Relaxed structures from a DFT study of the reaction O-SiHCl2* + H → O-SiHCl* + HCl (ligand's removal by a hydrogen atom; following O-H* + SiHCl3 → O-SiHCl2* + HCl; the grafted Si is bonded to one O of the surface) on α-cristobalite SiO2(101) with 4.9 single silanols per nm²

They can include metastable forms, forms that only their symmetry keeps from distorting, and reference structures, such as a clean host or a free molecule. Many lattices were held, and may come from another functional. Learned potentials proposed many of the starting structures, and made any amorphous part.

A slab (2 Cl, 17 H, 64 O and 33 Si atoms, net moment 1 μB), relaxed in r2SCAN+rVV10 with the first 40 atoms held:
116
Lattice="12.8567 0 0 -2.0524 12.6918 0 0 0 25" pbc="T T F"
H 7.08 2.814 6
H 3.353 5.987 6
H -0.375 9.16 6
H 8.755 12.333 6
H 1.73 0.184 6.474
H 10.859 3.357 6.474
H 7.132 6.53 6.474
H 3.405 9.703 6.474
O 5.86 1.102 7.332
O 2.133 4.275 7.332
O 11.262 7.448 7.332
O 7.535 10.621 7.332
Si 6.589 2.542 7.355
Si 2.862 5.715 7.355
Si -0.866 8.888 7.355
Si 8.264 12.061 7.355
Si 2.254 0.294 7.843
O 9.266 0.518 7.774
Si 11.383 3.467 7.843
O 5.539 3.691 7.774
Si 7.656 6.64 7.843
O 1.812 6.864 7.774
Si 3.929 9.813 7.843
O 10.942 10.037 7.774
O 0 2.816 7.898
O 9.129 5.989 7.898
O 5.402 9.162 7.898
O 1.675 12.335 7.898
Si 5.232 0.017 8.345
O 2.383 1.84 8.29
Si 1.505 3.19 8.345
O 11.512 5.013 8.29
Si 10.634 6.363 8.345
O 7.785 8.186 8.29
Si 6.907 9.536 8.345
O 4.058 11.358 8.29
O 7.806 2.577 8.414
O 4.078 5.75 8.414
O 0.351 8.923 8.414
O 9.48 12.096 8.414
Si 9.11 1.722 8.849
O 10.41 2.678 8.865
Si 5.378 4.891 8.853
O 6.679 5.849 8.865
Si 1.65 8.065 8.856
O 2.953 9.022 8.866
Si 10.777 11.237 8.851
O -0.773 12.189 8.868
O 5.246 0.634 9.839
O 1.533 3.838 9.82
O 10.668 7.018 9.817
O 6.907 10.169 9.832
O 5.195 4.295 10.344
O 10.54 10.663 10.341
O 8.943 1.153 10.352
O 1.456 7.497 10.356
O 0.126 2.137 11.233
O 9.183 5.359 11.198
Si 9.983 6.767 11.249
Si 4.589 0.409 11.294
Si 0.87 3.576 11.262
O 5.453 8.544 11.299
Si 6.262 9.944 11.292
O 1.737 11.693 11.301
O 3.586 1.631 11.624
O -0.177 4.76 11.595
O 8.969 7.974 11.583
O 5.271 11.175 11.641
Si 9.44 1.398 11.874
Si 5.68 4.526 11.874
Si 1.928 7.68 11.897
Si 11.057 10.841 11.865
O -0.333 10.191 12.019
O 10.899 0.769 12.142
O 7.152 3.913 12.126
O 3.399 7.064 12.125
O 9.562 2.966 12.234
O 5.796 6.097 12.213
O 2.035 9.24 12.313
O -1.652 12.4 12.263
O 5.761 0.436 12.414
Si 12.458 1.106 12.378
O 2.032 3.626 12.386
Si 8.693 4.323 12.351
O 11.136 6.761 12.384
Si 4.94 7.456 12.397
O 7.44 9.963 12.399
Si 1.186 10.612 12.377
Si -0.405 5.889 12.738
O 8.369 0.652 12.829
Si 3.353 2.769 12.757
O 4.634 3.752 12.838
O 0.871 6.878 12.827
Si 8.747 9.078 12.75
O 10.026 10.065 12.843
Si 5.069 12.327 12.752
O -0.152 1.791 13.836
O 8.921 5.024 13.807
O 1.333 11.324 13.83
O 5.117 8.047 13.895
H 9.828 4.981 14.146
H 0.76 1.751 14.165
O 2.977 2.087 14.186
O -0.766 5.17 14.155
H 6.021 8.177 14.212
O 8.408 8.336 14.158
O 4.919 11.629 14.209
H -0.374 4.305 14.327
H 8.704 7.422 14.26
H 3.539 1.375 14.515
H 1.57 10.777 14.587
H 2.549 7.475 15.035
Si 4.49 11.752 15.747
Cl 5.522 0.806 16.06
Cl 3.272 10.19 16.243
H 5.651 11.724 16.638

A slab (2 Cl, 17 H, 64 O and 33 Si atoms, net moment 1 μB), relaxed in r2SCAN+rVV10 with the first 40 atoms held:
116
Lattice="12.8567 0 0 -2.0524 12.6918 0 0 0 25" pbc="T T F"
H 7.08 2.814 6
H 3.353 5.987 6
H -0.375 9.16 6
H 8.755 12.333 6
H 1.73 0.184 6.474
H 10.859 3.357 6.474
H 7.132 6.53 6.474
H 3.405 9.703 6.474
O 5.86 1.102 7.332
O 2.133 4.275 7.332
O 11.262 7.448 7.332
O 7.535 10.621 7.332
Si 6.589 2.542 7.355
Si 2.862 5.715 7.355
Si -0.866 8.888 7.355
Si 8.264 12.061 7.355
Si 2.254 0.294 7.843
O 9.266 0.518 7.774
Si 11.383 3.467 7.843
O 5.539 3.691 7.774
Si 7.656 6.64 7.843
O 1.812 6.864 7.774
Si 3.929 9.813 7.843
O 10.942 10.037 7.774
O 0 2.816 7.898
O 9.129 5.989 7.898
O 5.402 9.162 7.898
O 1.675 12.335 7.898
Si 5.232 0.017 8.345
O 2.383 1.84 8.29
Si 1.505 3.19 8.345
O 11.512 5.013 8.29
Si 10.634 6.363 8.345
O 7.785 8.186 8.29
Si 6.907 9.536 8.345
O 4.058 11.358 8.29
O 7.806 2.577 8.414
O 4.078 5.75 8.414
O 0.351 8.923 8.414
O 9.48 12.096 8.414
Si 10.775 11.237 8.849
Si 9.11 1.721 8.85
O 10.409 2.679 8.865
Si 5.379 4.891 8.853
O 6.68 5.849 8.865
Si 1.65 8.065 8.852
O 2.953 9.02 8.869
O -0.773 12.187 8.868
O 5.25 0.64 9.837
O 1.547 3.833 9.822
O 10.67 7.018 9.818
O 6.908 10.17 9.83
O 5.194 4.304 10.347
O 10.524 10.66 10.335
O 8.948 1.151 10.352
O 1.452 7.489 10.354
O 0.128 2.145 11.239
O 9.196 5.359 11.207
Si 4.605 0.417 11.298
Si 0.892 3.572 11.267
Si 9.989 6.768 11.253
O 5.455 8.551 11.304
Si 6.264 9.954 11.293
O 1.762 11.695 11.299
O 3.598 1.633 11.635
O -0.137 4.779 11.591
O 8.979 7.975 11.597
O 5.277 11.186 11.636
Si 9.447 1.392 11.876
Si 5.686 4.533 11.875
Si 1.94 7.694 11.883
Si 11.056 10.837 11.852
O -0.334 10.174 11.971
O 10.909 0.766 12.137
O 7.159 3.919 12.116
O 3.402 7.071 12.125
O 9.569 2.962 12.231
O 5.799 6.104 12.219
O -1.639 12.396 12.244
O 2.031 9.249 12.302
O 5.773 0.442 12.419
Si 12.467 1.1 12.377
O 2.045 3.616 12.398
Si 8.701 4.317 12.353
O 11.152 6.761 12.382
Si 4.946 7.464 12.401
O 7.448 9.969 12.393
Si 1.171 10.621 12.353
Si -0.392 5.891 12.734
O 8.381 0.648 12.831
Si 3.371 2.766 12.776
O 4.646 3.759 12.843
O 0.876 6.913 12.85
Si 8.751 9.087 12.757
O 10.036 10.068 12.844
Si 5.078 12.325 12.768
O -0.138 1.77 13.84
O 8.919 5.012 13.813
O 1.286 11.333 13.808
O 5.106 8.059 13.9
H 0.771 1.718 14.174
O 3.005 2.1 14.209
H 9.813 4.942 14.177
O -0.726 5.188 14.162
H 6.009 8.19 14.222
O 8.398 8.359 14.167
O 4.94 11.633 14.221
H 8.747 7.472 14.315
H -0.313 4.338 14.356
H 0.548 7.985 14.474
H 3.605 1.45 14.601
H 1.011 10.787 14.559
Cl 0.093 8.717 15.441
Si 4.007 11.289 15.505
Cl 5.158 0.351 16.173
H 4.904 10.842 16.603

A slab (1 Cl, 16 H, 64 O and 33 Si atoms, net moment 1 μB), relaxed in r2SCAN+rVV10 with the first 40 atoms held:
114
Lattice="12.8567 0 0 -2.0524 12.6918 0 0 0 25" pbc="T T F"
H 7.08 2.814 6
H 3.353 5.987 6
H -0.375 9.16 6
H 8.755 12.333 6
H 1.73 0.184 6.474
H 10.859 3.357 6.474
H 7.132 6.53 6.474
H 3.405 9.703 6.474
O 5.86 1.102 7.332
O 2.133 4.275 7.332
O 11.262 7.448 7.332
O 7.535 10.621 7.332
Si 6.589 2.542 7.355
Si 2.862 5.715 7.355
Si -0.866 8.888 7.355
Si 8.264 12.061 7.355
Si 2.254 0.294 7.843
O 9.266 0.518 7.774
Si 11.383 3.467 7.843
O 5.539 3.691 7.774
Si 7.656 6.64 7.843
O 1.812 6.864 7.774
Si 3.929 9.813 7.843
O 10.942 10.037 7.774
O 0 2.816 7.898
O 9.129 5.989 7.898
O 5.402 9.162 7.898
O 1.675 12.335 7.898
Si 5.232 0.017 8.345
O 2.383 1.84 8.29
Si 1.505 3.19 8.345
O 11.512 5.013 8.29
Si 10.634 6.363 8.345
O 7.785 8.186 8.29
Si 6.907 9.536 8.345
O 4.058 11.358 8.29
O 7.806 2.577 8.414
O 4.078 5.75 8.414
O 0.351 8.923 8.414
O 9.48 12.096 8.414
Si 5.382 4.893 8.847
Si 1.65 8.063 8.846
Si 9.099 1.717 8.855
O 10.409 2.666 8.868
O 6.68 5.853 8.862
O 2.95 9.022 8.865
Si 10.787 11.238 8.86
O -0.776 12.203 8.864
O 5.201 0.706 9.798
O 1.528 3.805 9.838
O 10.665 7.013 9.82
O 6.916 10.197 9.818
O 8.854 1.147 10.35
O 5.219 4.302 10.337
O 1.448 7.444 10.323
O 10.673 10.667 10.375
O 9.251 5.325 11.236
Si 4.568 0.504 11.26
O 0.057 2.205 11.322
Si 0.875 3.605 11.296
Si 10.002 6.76 11.264
O 5.461 8.571 11.259
Si 6.262 9.975 11.275
O 1.748 11.764 11.282
O 3.546 1.692 11.645
O -0.133 4.833 11.594
O 8.971 7.957 11.595
O 5.25 11.186 11.621
Si 1.963 7.677 11.839
Si 9.366 1.332 11.875
Si 5.711 4.571 11.858
Si -1.744 10.881 11.925
O 10.834 0.675 12.022
O 7.169 3.937 12.131
O 3.429 7.051 12.065
O 2.097 9.259 12.131
O 5.858 6.147 12.164
O 5.792 0.564 12.305
O 9.528 2.892 12.261
O -0.254 10.342 12.268
O -1.698 12.451 12.319
Si 12.345 1.12 12.372
O 2.021 3.637 12.434
Si 8.72 4.289 12.375
O 11.165 6.806 12.39
Si 4.961 7.476 12.352
O 7.455 9.982 12.369
Si 1.327 10.649 12.378
Si -0.363 5.953 12.743
Si 8.755 9.091 12.736
Si 4.981 12.325 12.742
Si 3.388 2.835 12.798
O 4.63 3.863 12.816
O 0.909 6.95 12.829
O 10.053 10.059 12.831
O 8.351 0.562 12.882
O 12.481 1.832 13.836
O 8.964 4.971 13.835
O 5.088 8.076 13.85
O 1.827 11.209 13.824
O 4.521 11.61 14.124
H 9.875 4.941 14.162
O -0.71 5.244 14.168
H 5.976 8.241 14.193
O 8.397 8.389 14.159
O 3.332 2.221 14.289
H 8.74 7.503 14.321
H -0.195 4.468 14.413
H 2.797 1.442 14.477
H 12.232 1.314 14.607
Si 3.116 11.176 14.834
H -0.305 12.584 14.854
H 3.277 9.845 15.417
Cl 2.693 12.516 16.308

A slab (1 Cl, 16 H, 64 O and 33 Si atoms, net moment 1 μB), relaxed in r2SCAN+rVV10 with the first 40 atoms held:
114
Lattice="12.8567 0 0 -2.0524 12.6918 0 0 0 25" pbc="T T F"
H 7.08 2.814 6
H 3.353 5.987 6
H -0.375 9.16 6
H 8.755 12.333 6
H 1.73 0.184 6.474
H 10.859 3.357 6.474
H 7.132 6.53 6.474
H 3.405 9.703 6.474
O 5.86 1.102 7.332
O 2.133 4.275 7.332
O 11.262 7.448 7.332
O 7.535 10.621 7.332
Si 6.589 2.542 7.355
Si 2.862 5.715 7.355
Si -0.866 8.888 7.355
Si 8.264 12.061 7.355
Si 2.254 0.294 7.843
O 9.266 0.518 7.774
Si 11.383 3.467 7.843
O 5.539 3.691 7.774
Si 7.656 6.64 7.843
O 1.812 6.864 7.774
Si 3.929 9.813 7.843
O 10.942 10.037 7.774
O 0 2.816 7.898
O 9.129 5.989 7.898
O 5.402 9.162 7.898
O 1.675 12.335 7.898
Si 5.232 0.017 8.345
O 2.383 1.84 8.29
Si 1.505 3.19 8.345
O 11.512 5.013 8.29
Si 10.634 6.363 8.345
O 7.785 8.186 8.29
Si 6.907 9.536 8.345
O 4.058 11.358 8.29
O 7.806 2.577 8.414
O 4.078 5.75 8.414
O 0.351 8.923 8.414
O 9.48 12.096 8.414
Si 1.649 8.062 8.846
Si 9.105 1.718 8.86
O 10.407 2.674 8.865
Si 5.379 4.892 8.852
O 6.679 5.85 8.863
O 2.95 9.022 8.866
Si 10.787 11.237 8.86
O -0.776 12.203 8.863
O 5.212 0.696 9.804
O 1.518 3.848 9.815
O 10.648 7.015 9.819
O 6.9 10.188 9.822
O 5.198 4.313 10.349
O 1.441 7.446 10.323
O 8.918 1.153 10.368
O 10.678 10.654 10.368
O 0.022 2.229 11.239
Si 0.819 3.64 11.247
O 9.166 5.392 11.245
Si 4.549 0.515 11.254
Si 9.961 6.804 11.259
O 5.433 8.591 11.298
Si 6.239 9.994 11.28
O 1.728 11.778 11.295
O 3.532 1.719 11.596
O -0.193 4.86 11.552
O 8.961 8.031 11.575
O 5.235 11.224 11.599
Si 1.925 7.684 11.848
Si 9.382 1.389 11.907
Si 5.661 4.574 11.881
Si -1.752 10.915 11.917
O 3.389 7.067 12.1
O 2.06 9.267 12.136
O 10.85 0.786 12.182
O 7.122 3.955 12.167
O 5.794 6.148 12.202
O -1.677 12.496 12.227
O 5.752 0.583 12.329
O 9.495 2.962 12.251
O -0.276 10.362 12.298
Si 12.4 1.176 12.384
O 1.969 3.683 12.384
Si 8.67 4.342 12.386
O 11.118 6.828 12.393
Si 4.92 7.494 12.385
O 7.425 10.024 12.38
Si 1.305 10.662 12.392
Si 3.304 2.846 12.749
Si -0.416 5.958 12.726
Si 8.74 9.147 12.735
Si 4.974 12.359 12.724
O 4.586 3.827 12.834
O 0.859 6.953 12.822
O 10.025 10.131 12.832
O 8.326 0.614 12.87
O -0.194 1.852 13.843
O 8.92 5.02 13.847
O 1.828 11.209 13.836
O 5.047 8.094 13.885
O -0.764 5.216 14.133
O 8.394 8.424 14.148
O 4.529 11.626 14.108
H 0.717 1.8 14.171
O 2.927 2.171 14.176
H 9.831 4.977 14.172
H 5.935 8.284 14.214
H -0.334 4.373 14.319
H 8.748 7.54 14.303
H 3.567 1.634 14.664
Si 3.108 11.314 14.837
H -0.623 12.268 14.969
H 3.244 10.117 15.663
Cl 4.742 0.217 16.076

A slab (1 Cl, 16 H, 64 O and 33 Si atoms, net moment 1 μB), relaxed in r2SCAN+rVV10 with the first 40 atoms held:
114
Lattice="12.8567 0 0 -2.0524 12.6918 0 0 0 25" pbc="T T F"
H 7.08 2.814 6
H 3.353 5.987 6
H -0.375 9.16 6
H 8.755 12.333 6
H 1.73 0.184 6.474
H 10.859 3.357 6.474
H 7.132 6.53 6.474
H 3.405 9.703 6.474
O 5.86 1.102 7.332
O 2.133 4.275 7.332
O 11.262 7.448 7.332
O 7.535 10.621 7.332
Si 6.589 2.542 7.355
Si 2.862 5.715 7.355
Si -0.866 8.888 7.355
Si 8.264 12.061 7.355
Si 2.254 0.294 7.843
O 9.266 0.518 7.774
Si 11.383 3.467 7.843
O 5.539 3.691 7.774
Si 7.656 6.64 7.843
O 1.812 6.864 7.774
Si 3.929 9.813 7.843
O 10.942 10.037 7.774
O 0 2.816 7.898
O 9.129 5.989 7.898
O 5.402 9.162 7.898
O 1.675 12.335 7.898
Si 5.232 0.017 8.345
O 2.383 1.84 8.29
Si 1.505 3.19 8.345
O 11.512 5.013 8.29
Si 10.634 6.363 8.345
O 7.785 8.186 8.29
Si 6.907 9.536 8.345
O 4.058 11.358 8.29
O 7.806 2.577 8.414
O 4.078 5.75 8.414
O 0.351 8.923 8.414
O 9.48 12.096 8.414
Si 5.38 4.892 8.846
Si 1.648 8.063 8.843
Si 9.1 1.716 8.857
O 10.409 2.667 8.867
O 6.68 5.852 8.865
O 2.952 9.018 8.867
Si 10.789 11.239 8.856
O -0.775 12.205 8.863
O 5.217 0.712 9.794
O 1.545 3.815 9.832
O 10.644 6.999 9.83
O 6.917 10.179 9.826
O 5.193 4.299 10.333
O 1.428 7.448 10.319
O 8.872 1.137 10.352
O 10.689 10.667 10.369
Si 4.604 0.487 11.261
O 0.077 2.205 11.295
Si 0.896 3.603 11.288
O 9.278 5.335 11.32
Si 10.027 6.772 11.304
O 5.511 8.549 11.313
Si 6.307 9.959 11.304
O 1.822 11.729 11.272
O -0.108 4.827 11.597
O 3.56 1.653 11.651
O 9.01 7.975 11.659
O 5.278 11.158 11.652
Si 5.72 4.52 11.847
Si 1.981 7.652 11.822
Si 9.395 1.321 11.875
Si -1.691 10.898 11.905
O 10.865 0.663 12.023
O 3.446 6.993 11.985
O 7.181 3.874 12.052
O 2.144 9.226 12.145
O 5.861 6.09 12.201
O -0.203 10.34 12.229
O 5.833 0.559 12.298
Si 12.378 1.118 12.348
O 9.555 2.879 12.261
Si 4.967 7.425 12.332
O -1.632 12.472 12.276
O 2.042 3.614 12.428
Si 8.711 4.257 12.395
O 11.223 6.816 12.395
O 7.506 9.979 12.382
Si 1.378 10.626 12.369
Si 3.397 2.798 12.8
O 4.66 3.801 12.825
Si -0.328 5.94 12.756
O 0.959 6.924 12.84
Si 8.83 9.134 12.79
O 10.117 10.111 12.839
Si 5.014 12.316 12.753
O 8.388 0.546 12.889
O 12.522 1.827 13.818
O 5.125 8.071 13.82
O 1.859 11.186 13.82
O 8.802 4.859 13.896
O 4.54 11.629 14.146
H 9.675 5.096 14.232
O -0.649 5.22 14.178
O 3.315 2.184 14.29
H -0.236 4.365 14.339
O 8.681 8.522 14.278
H 2.611 1.562 14.503
H 7.867 8.045 14.469
H 12.085 1.391 14.555
H 4.741 7.6 14.564
Si 3.138 11.174 14.838
H -0.384 12.507 14.861
H 3.314 9.836 15.409
Cl 2.69 12.472 16.339

A slab (1 Cl, 16 H, 64 O and 33 Si atoms, net moment 1 μB), relaxed in r2SCAN+rVV10 with the first 40 atoms held:
114
Lattice="12.8567 0 0 -2.0524 12.6918 0 0 0 25" pbc="T T F"
H 7.08 2.814 6
H 3.353 5.987 6
H -0.375 9.16 6
H 8.755 12.333 6
H 1.73 0.184 6.474
H 10.859 3.357 6.474
H 7.132 6.53 6.474
H 3.405 9.703 6.474
O 5.86 1.102 7.332
O 2.133 4.275 7.332
O 11.262 7.448 7.332
O 7.535 10.621 7.332
Si 6.589 2.542 7.355
Si 2.862 5.715 7.355
Si -0.866 8.888 7.355
Si 8.264 12.061 7.355
Si 2.254 0.294 7.843
O 9.266 0.518 7.774
Si 11.383 3.467 7.843
O 5.539 3.691 7.774
Si 7.656 6.64 7.843
O 1.812 6.864 7.774
Si 3.929 9.813 7.843
O 10.942 10.037 7.774
O 0 2.816 7.898
O 9.129 5.989 7.898
O 5.402 9.162 7.898
O 1.675 12.335 7.898
Si 5.232 0.017 8.345
O 2.383 1.84 8.29
Si 1.505 3.19 8.345
O 11.512 5.013 8.29
Si 10.634 6.363 8.345
O 7.785 8.186 8.29
Si 6.907 9.536 8.345
O 4.058 11.358 8.29
O 7.806 2.577 8.414
O 4.078 5.75 8.414
O 0.351 8.923 8.414
O 9.48 12.096 8.414
Si 10.775 11.237 8.849
Si 9.11 1.722 8.85
O 10.41 2.678 8.865
Si 5.379 4.892 8.853
O 6.68 5.849 8.865
Si 1.65 8.065 8.854
O 2.953 9.021 8.867
O -0.772 12.187 8.869
O 5.245 0.631 9.841
O 1.538 3.835 9.821
O 10.674 7.019 9.815
O 6.911 10.169 9.831
O 5.197 4.304 10.347
O 10.525 10.659 10.335
O 8.946 1.154 10.354
O 1.452 7.491 10.353
O 0.137 2.127 11.233
O 9.198 5.35 11.192
Si 9.991 6.761 11.247
Si 4.601 0.41 11.302
Si 0.88 3.567 11.264
O 5.452 8.546 11.295
Si 6.264 9.947 11.291
O 1.755 11.689 11.314
O 3.596 1.628 11.639
O -0.168 4.75 11.6
O 8.971 7.963 11.583
O 5.279 11.18 11.637
Si 9.445 1.393 11.877
Si 5.686 4.535 11.876
Si 1.928 7.672 11.891
Si 11.048 10.829 11.855
O -0.342 10.167 11.987
O 10.907 0.766 12.139
O 7.159 3.922 12.122
O 3.401 7.063 12.117
O 9.565 2.962 12.241
O 5.801 6.105 12.223
Si 8.702 4.321 12.349
O 2.027 9.233 12.307
O -1.649 12.385 12.258
O 5.772 0.433 12.421
Si 12.466 1.096 12.376
O 2.039 3.614 12.391
O 11.146 6.757 12.38
Si 4.939 7.462 12.394
O 7.443 9.953 12.397
Si 1.169 10.599 12.356
Si -0.398 5.882 12.739
O 8.38 0.645 12.832
Si 3.366 2.77 12.771
O 4.643 3.76 12.839
O 0.879 6.871 12.831
Si 8.746 9.066 12.751
O 10.028 10.053 12.843
Si 5.079 12.321 12.765
O -0.138 1.774 13.836
O 8.928 5.034 13.801
O 1.287 11.317 13.814
O 5.1 8.067 13.891
H 9.832 4.983 14.146
H 0.776 1.744 14.159
O 3 2.107 14.208
O -0.764 5.169 14.158
H 8.685 7.397 14.243
H 6.003 8.198 14.209
O 8.415 8.321 14.158
O 4.942 11.631 14.221
H -0.372 4.306 14.335
H 3.612 1.473 14.606
H 1.045 10.81 14.593
Si 4.041 11.309 15.527
Cl 5.175 0.372 16.171
H 4.958 10.898 16.623

A slab (1 Cl, 16 H, 64 O and 33 Si atoms, net moment 1 μB), relaxed in r2SCAN+rVV10 with the first 40 atoms held:
114
Lattice="12.8567 0 0 -2.0524 12.6918 0 0 0 25" pbc="T T F"
H 7.08 2.814 6
H 3.353 5.987 6
H -0.375 9.16 6
H 8.755 12.333 6
H 1.73 0.184 6.474
H 10.859 3.357 6.474
H 7.132 6.53 6.474
H 3.405 9.703 6.474
O 5.86 1.102 7.332
O 2.133 4.275 7.332
O 11.262 7.448 7.332
O 7.535 10.621 7.332
Si 6.589 2.542 7.355
Si 2.862 5.715 7.355
Si -0.866 8.888 7.355
Si 8.264 12.061 7.355
Si 2.254 0.294 7.843
O 9.266 0.518 7.774
Si 11.383 3.467 7.843
O 5.539 3.691 7.774
Si 7.656 6.64 7.843
O 1.812 6.864 7.774
Si 3.929 9.813 7.843
O 10.942 10.037 7.774
O 0 2.816 7.898
O 9.129 5.989 7.898
O 5.402 9.162 7.898
O 1.675 12.335 7.898
Si 5.232 0.017 8.345
O 2.383 1.84 8.29
Si 1.505 3.19 8.345
O 11.512 5.013 8.29
Si 10.634 6.363 8.345
O 7.785 8.186 8.29
Si 6.907 9.536 8.345
O 4.058 11.358 8.29
O 7.806 2.577 8.414
O 4.078 5.75 8.414
O 0.351 8.923 8.414
O 9.48 12.096 8.414
Si 10.775 11.237 8.849
Si 9.109 1.722 8.85
O 10.41 2.678 8.864
Si 5.379 4.892 8.853
O 6.68 5.849 8.865
Si 1.651 8.065 8.854
O 2.954 9.021 8.868
O -0.772 12.186 8.869
O 5.247 0.63 9.841
O 1.538 3.833 9.823
O 10.674 7.019 9.815
O 6.911 10.169 9.83
O 5.195 4.304 10.346
O 10.522 10.66 10.335
O 8.944 1.154 10.353
O 1.454 7.493 10.354
O 0.134 2.126 11.235
O 9.197 5.349 11.192
Si 9.99 6.76 11.246
Si 4.599 0.405 11.301
Si 0.88 3.564 11.266
O 5.452 8.545 11.292
Si 6.263 9.946 11.289
O 1.747 11.686 11.3
O 3.595 1.624 11.637
O -0.166 4.749 11.602
O 8.97 7.962 11.584
O 5.277 11.178 11.634
Si 9.441 1.393 11.877
Si 5.683 4.534 11.876
Si 1.926 7.676 11.894
Si 11.044 10.829 11.856
O -0.347 10.166 11.984
O 10.902 0.765 12.139
O 7.157 3.922 12.124
O 3.4 7.069 12.124
O 9.563 2.961 12.242
O 5.797 6.104 12.224
Si 8.7 4.321 12.349
O 2.022 9.238 12.309
Si 1.164 10.604 12.35
O -1.653 12.384 12.261
O 5.764 0.42 12.426
Si 12.461 1.094 12.377
O 2.038 3.608 12.395
O 11.145 6.755 12.38
Si 4.94 7.464 12.395
O 7.44 9.952 12.397
Si -0.398 5.882 12.739
O 8.373 0.646 12.829
Si 3.366 2.763 12.771
O 4.64 3.757 12.838
O 0.877 6.872 12.831
Si 8.743 9.064 12.751
O 10.025 10.051 12.844
Si 5.077 12.315 12.766
O -0.146 1.775 13.837
O 8.927 5.034 13.8
O 1.281 11.335 13.8
O 5.111 8.072 13.89
H 9.831 4.984 14.146
H 0.765 1.738 14.165
O 3.007 2.098 14.209
O -0.767 5.17 14.158
H 8.686 7.398 14.246
H 6.016 8.195 14.205
O 8.408 8.318 14.157
O 4.955 11.622 14.222
H -0.376 4.306 14.337
H 3.605 1.439 14.586
H 1.102 10.817 14.59
Si 4.046 11.236 15.506
Cl 5.156 0.26 16.213
H 4.958 10.782 16.588
